Relaxed crystal structures

NaPt2InO6 (R3), relaxed in r2SCAN+rVV10:
{"group": "R3", "cell": {"a": 5.316, "c": 14.452}, "sites": [["Na", "3a", 0, 0, 0.362], ["In", "3a", 0, 0, 0.6377], ["Pt", "3a", 0, 0, 0.1578], ["Pt", "3a", 0, 0, 0.8389], ["O", "9b", 0.3154, 0.0119, 0.2406], ["O", "9b", 0.6883, 0.967, 0.7547]]}

InWO3F3 (R3), relaxed in r2SCAN+rVV10:
{"group": "R3", "cell": {"a": 5.204, "c": 13.988}, "sites": [["In", "3a", 0, 0, 0], ["W", "3a", 0, 0, 0.5222], ["O", "9b", 0.6175, 0.9827, 0.2465], ["F", "9b", 0.3994, 0.0259, 0.7535]]}

Bi2InO2F5 (Cm), relaxed in r2SCAN+rVV10:
{"group": "Cm", "cell": {"a": 5.665, "b": 5.572, "c": 9.018, "beta": 103.25}, "sites": [["In", "2a", 0, 0, 0], ["Bi", "2a", 0.8258, 0, 0.3754], ["Bi", "2a", 0.4635, 0, 0.6557], ["O", "4b", 0.1122, 0.2517, 0.5125], ["F", "4b", 0.2115, 0.2562, 0.9239], ["F", "4b", 0.0341, 0.2298, 0.1889], ["F", "2a", 0.8931, 0, 0.7406]]}

Pb2InF7 (Cm), relaxed in r2SCAN+rVV10:
{"group": "Cm", "cell": {"a": 5.945, "b": 5.656, "c": 9.068, "beta": 103.17}, "sites": [["In", "2a", 0, 0, 0], ["Pb", "2a", 0.8139, 0, 0.3568], ["Pb", "2a", 0.4704, 0, 0.6923], ["F", "4b", 0.1111, 0.2519, 0.523], ["F", "4b", 0.2154, 0.2562, 0.9341], ["F", "4b", 0.0346, 0.2259, 0.189], ["F", "2a", 0.898, 0, 0.7538]]}

TlBiInF7 (Cm), relaxed in r2SCAN+rVV10:
{"group": "Cm", "cell": {"a": 5.876, "b": 5.666, "c": 9.284, "beta": 100.2}, "sites": [["In", "2a", 0, 0, 0], ["Bi", "2a", 0.8436, 0, 0.3598], ["Tl", "2a", 0.4208, 0, 0.7158], ["F", "4b", 0.0957, 0.2434, 0.4839], ["F", "4b", 0.2294, 0.2569, 0.9593], ["F", "4b", 0.0302, 0.2181, 0.2015], ["F", "2a", 0.9331, 0, 0.7684]]}

InReO4F2 (P1), relaxed in r2SCAN+rVV10:
{"group": "P1", "cell": {"a": 5.407, "b": 5.479, "c": 5.532, "alpha": 54.86, "beta": 55.13, "gamma": 57.65}, "sites": [["In", "1a", 0, 0, 0], ["Re", "1a", 0.4885, 0.5161, 0.5351], ["O", "1a", 0.8512, 0.6062, 0.2351], ["O", "1a", 0.2719, 0.864, 0.5931], ["O", "1a", 0.5961, 0.2705, 0.8638], ["O", "1a", 0.1713, 0.3843, 0.6789], ["F", "1a", 0.7477, 0.1268, 0.3878], ["F", "1a", 0.4029, 0.7379, 0.1119]]}

InReO4F2 (P-1), relaxed in r2SCAN+rVV10:
{"group": "P-1", "cell": {"a": 5.866, "b": 5.148, "c": 7.681, "alpha": 88.39, "beta": 96.36, "gamma": 89.64}, "sites": [["In", "1a", 0, 0, 0], ["In", "1e", 0.5, 0.5, 0], ["Re", "2i", 0.2381, 0.3228, 0.3768], ["O", "2i", 0.0173, 0.1532, 0.2546], ["O", "2i", 0.4748, 0.3385, 0.2548], ["O", "2i", 0.1543, 0.6337, 0.4102], ["O", "2i", 0.3255, 0.1731, 0.5725], ["F", "2i", 0.1805, 0.3302, 0.9278], ["F", "2i", 0.6817, 0.1767, -0.0665]]}

InReO4F2 (P-1), relaxed in r2SCAN+rVV10:
{"group": "P-1", "cell": {"a": 6.271, "b": 6.586, "c": 6.264, "alpha": 102.38, "beta": 92.01, "gamma": 107.07}, "sites": [["In", "2i", 0.0616, 0.2634, 0.9588], ["Re", "2i", 0.2953, 0.1751, 0.4343], ["O", "2i", 0.1839, 0.3404, 0.3085], ["O", "2i", 0.1265, 0.8999, 0.3664], ["O", "2i", 0.3263, 0.2809, 0.7156], ["O", "2i", 0.5557, 0.193, 0.3611], ["F", "2i", 0.2014, 1.0113, 0.9826], ["F", "2i", 0.1998, 0.5958, 0.9795]]}
